Relaxed crystal structures

BiScS2I2 (P21/m), relaxed in r2SCAN+D4:
{"group": "P2_1/m", "cell": {"a": 10.559, "b": 4.051, "c": 9.294, "beta": 89.43}, "sites": [["Bi", "2e", 0.1297, 0.25, 0.1291], ["Sc", "2e", 0.3792, 0.75, 0.887], ["S", "2e", 0.1371, 0.75, 0.9232], ["S", "2e", 0.3822, 0.25, 0.0633], ["I", "2e", 0.1414, 0.75, 0.3785], ["I", "2e", 0.3874, 0.25, 0.6629]]}

BiSc2Se3I3 (P21/m), relaxed in r2SCAN+D4:
{"group": "P2_1/m", "cell": {"a": 16.5, "b": 4.059, "c": 10.57, "beta": 121.45}, "sites": [["Bi", "2e", 0.1304, 0.25, 0.1299], ["Sc", "2e", 0.2144, 0.75, 0.875], ["Sc", "2e", 0.4565, 0.25, 0.1116], ["Se", "2e", 0.0579, 0.75, 0.9012], ["Se", "2e", 0.2824, 0.25, 0.073], ["Se", "2e", 0.3888, 0.75, 0.9092], ["I", "2e", 0.2203, 0.75, 0.3874], ["I", "2e", 0.1354, 0.25, 0.6454], ["I", "2e", 0.5262, 0.75, 0.3403]]}

BiSc2Se3Br3 (P21/m), relaxed in r2SCAN+D4:
{"group": "P2_1/m", "cell": {"a": 16.556, "b": 3.922, "c": 9.781, "beta": 124.47}, "sites": [["Bi", "2e", 0.1365, 0.25, 0.147], ["Sc", "2e", 0.2109, 0.75, 0.864], ["Sc", "2e", 0.4641, 0.25, 0.1313], ["Se", "2e", 0.0533, 0.75, 0.8869], ["Se", "2e", 0.2902, 0.25, 0.0952], ["Se", "2e", 0.3843, 0.75, 0.8966], ["Br", "2e", 0.2229, 0.75, 0.4103], ["Br", "2e", 0.132, 0.25, 0.6387], ["Br", "2e", 0.534, 0.75, 0.3555]]}

BiSc2Se3I3 (Pmmn), relaxed in r2SCAN+D4:
{"group": "Pmmn", "origin": 2, "cell": {"a": 4.055, "b": 16.481, "c": 9.082}, "sites": [["Bi", "2b", 0.25, 0.75, 0.139], ["Sc", "4e", 0.25, 0.4158, 0.116], ["Se", "2a", 0.25, 0.25, 0.0896], ["Se", "4e", 0.25, 0.5785, 0.0815], ["I", "2a", 0.25, 0.25, 0.6059], ["I", "4e", 0.25, 0.5814, 0.656]]}

Y3BiSe6 (P21/m), relaxed in r2SCAN+rVV10:
{"group": "P2_1/m", "cell": {"a": 11.177, "b": 4.057, "c": 11.11, "beta": 89.61}, "sites": [["Bi", "2e", 0.6829, 0.75, 0.4664], ["Y", "2e", 0.1886, 0.75, -0.0002], ["Y", "2e", 0.4803, 0.25, 0.1806], ["Y", "2e", 0.9971, 0.25, 0.3179], ["Se", "2e", 0.6171, 0.75, 0.0601], ["Se", "2e", 0.1178, 0.75, 0.4457], ["Se", "2e", 0.7281, 0.25, 0.2912], ["Se", "2e", 0.223, 0.25, 0.1844], ["Se", "2e", 0.4515, 0.75, 0.3663], ["Se", "2e", 0.9549, 0.75, 0.1301]]}

BiSc2S3Br3 (P21/m), relaxed in r2SCAN+rVV10:
{"group": "P2_1/m", "cell": {"a": 15.714, "b": 3.855, "c": 9.616, "beta": 122.73}, "sites": [["Bi", "2e", 0.1364, 0.25, 0.1471], ["Sc", "2e", 0.2113, 0.75, 0.865], ["Sc", "2e", 0.4599, 0.25, 0.1231], ["S", "2e", 0.0594, 0.75, 0.9027], ["S", "2e", 0.284, 0.25, 0.0776], ["S", "2e", 0.3881, 0.75, 0.9064], ["Br", "2e", 0.2284, 0.75, 0.4104], ["Br", "2e", 0.1311, 0.25, 0.6368], ["Br", "2e", 0.5276, 0.75, 0.3501]]}

Y3BiSe6 (Pm), relaxed in r2SCAN+rVV10:
{"group": "Pm", "cell": {"a": 11.187, "b": 4.034, "c": 11.135, "beta": 89.45}, "sites": [["Bi", "1a", 0.5, 0, 0.18], ["Bi", "1b", 0.7093, 0.5, 0.4717], ["Y", "1b", 0.546, 0.5, 0.8111], ["Y", "1a", 1.022, 0, 0.32], ["Y", "1b", 0.0343, 0.5, 0.6864], ["Y", "1a", 0.3341, 0, 0.524], ["Y", "1b", 0.2177, 0.5, -0.0073], ["Y", "1a", 0.8385, 0, 1.0026], ["Se", "1b", 0.6444, 0.5, 0.0529], ["Se", "1a", 0.4095, 0, 0.9394], ["Se", "1b", 0.1549, 0.5, 0.4469], ["Se", "1a", 0.9148, 0, 0.5567], ["Se", "1a", 0.7574, 0, 0.2962], ["Se", "1b", 0.2967, 0.5, 0.708], ["Se", "1a", 0.2446, 0, 0.182], ["Se", "1b", 0.8053, 0.5, 0.8174], ["Se", "1b", 0.4725, 0.5, 0.3831], ["Se", "1a", 0.5698, 0, 0.6316], ["Se", "1b", 0.983, 0.5, 0.1342], ["Se", "1a", 0.0698, 0, 0.8744]]}

Y3BiSe6 (P21/m), relaxed in r2SCAN+D4:
{"group": "P2_1/m", "cell": {"a": 11.189, "b": 4.062, "c": 11.128, "beta": 89.61}, "sites": [["Bi", "2e", 0.6824, 0.75, 0.4656], ["Y", "2e", 0.188, 0.75, 0.0001], ["Y", "2e", 0.4804, 0.25, 0.1802], ["Y", "2e", 0.9977, 0.25, 0.3182], ["Se", "2e", 0.617, 0.75, 0.0601], ["Se", "2e", 0.1176, 0.75, 0.4457], ["Se", "2e", 0.7282, 0.25, 0.2916], ["Se", "2e", 0.223, 0.25, 0.1838], ["Se", "2e", 0.4514, 0.75, 0.3658], ["Se", "2e", 0.9548, 0.75, 0.1303]]}

BiSc2Se3I3 (P21/m), relaxed in r2SCAN+rVV10:
{"group": "P2_1/m", "cell": {"a": 16.508, "b": 4.051, "c": 10.397, "beta": 121.91}, "sites": [["Bi", "2e", 0.1301, 0.25, 0.128], ["Sc", "2e", 0.2128, 0.75, 0.8694], ["Sc", "2e", 0.4558, 0.25, 0.1109], ["Se", "2e", 0.0553, 0.75, 0.8935], ["Se", "2e", 0.2818, 0.25, 0.0716], ["Se", "2e", 0.3874, 0.75, 0.9037], ["I", "2e", 0.2252, 0.75, 0.3903], ["I", "2e", 0.1328, 0.25, 0.635], ["I", "2e", 0.5249, 0.75, 0.3443]]}
